Relaxed surfaces of GeSe2Sn (Pmn21)

Miller indices refer to the conventional cell with roughly a = 4.0 Å, b = 11.2 Å, c = 4.4 Å. A slab's termination, or an adsorbate's site, needn't be the most stable one. Unless it was free, the lattice is the bulk crystal's, which may come from another functional.

A (001) slab (6 Ge, 12 Se and 6 Sn atoms), relaxed in r2SCAN+rVV10 with the first 10 atoms held:
24
Lattice="3.9568 0 0 0 11.1773 0 0 0 29.2442" pbc="T T F"
Sn 1.978 7.137 11.722
Ge 1.978 1.376 12.94
Se 0 6.77 13.589
Se 1.978 10.076 13.577
Sn 0 4.041 14.013
Ge 0 9.802 15.231
Se 0 1.101 15.868
Se 1.978 4.407 15.88
Sn 1.978 7.137 16.304
Ge 1.978 1.376 17.522
Sn 1.978 7.864 7.554
Se 0 6.741 9.027
Se 1.978 10.184 8.999
Sn 0 3.901 9.454
Ge 0 9.776 10.625
Se 1.978 4.35 11.239
Se 0 1.085 11.274
Se 1.978 10.042 18.094
Se 0 6.813 18.179
Sn 0 4.101 18.577
Ge 0 9.806 19.749
Se 0 1.186 20.109
Se 1.978 4.387 20.474
Ge 1.978 2.111 21.517

A (021) slab (6 Ge, 12 Se and 6 Sn atoms), relaxed in r2SCAN+rVV10 with the first 8 atoms held:
24
Lattice="3.9568 0 0 0 14.4539 0 0 0 23.4723" pbc="T T F"
Se 1.978 9.271 10.683
Sn 1.978 5.822 11.113
Se 0 12.427 11.059
Sn 0 1.975 11.304
Ge 0 10.107 12.136
Ge 1.978 13.688 12.164
Se 1.978 3.442 12.515
Se 0 6.722 12.789
Se 1.978 6.449 7.123
Sn 1.978 3.673 7.498
Se 0 9.495 7.479
Sn 0 13.388 8.338
Ge 0 7.183 8.603
Ge 1.978 10.684 8.606
Se 1.978 0.649 8.905
Se 0 3.97 9.338
Se 1.978 11.923 13.99
Se 0 0.801 14.315
Sn 1.978 8.746 14.72
Ge 1.978 2.312 14.869
Sn 0 5.076 14.972
Ge 0 12.214 15.651
Se 1.978 6.439 16.22
Se 0 9.757 16.323
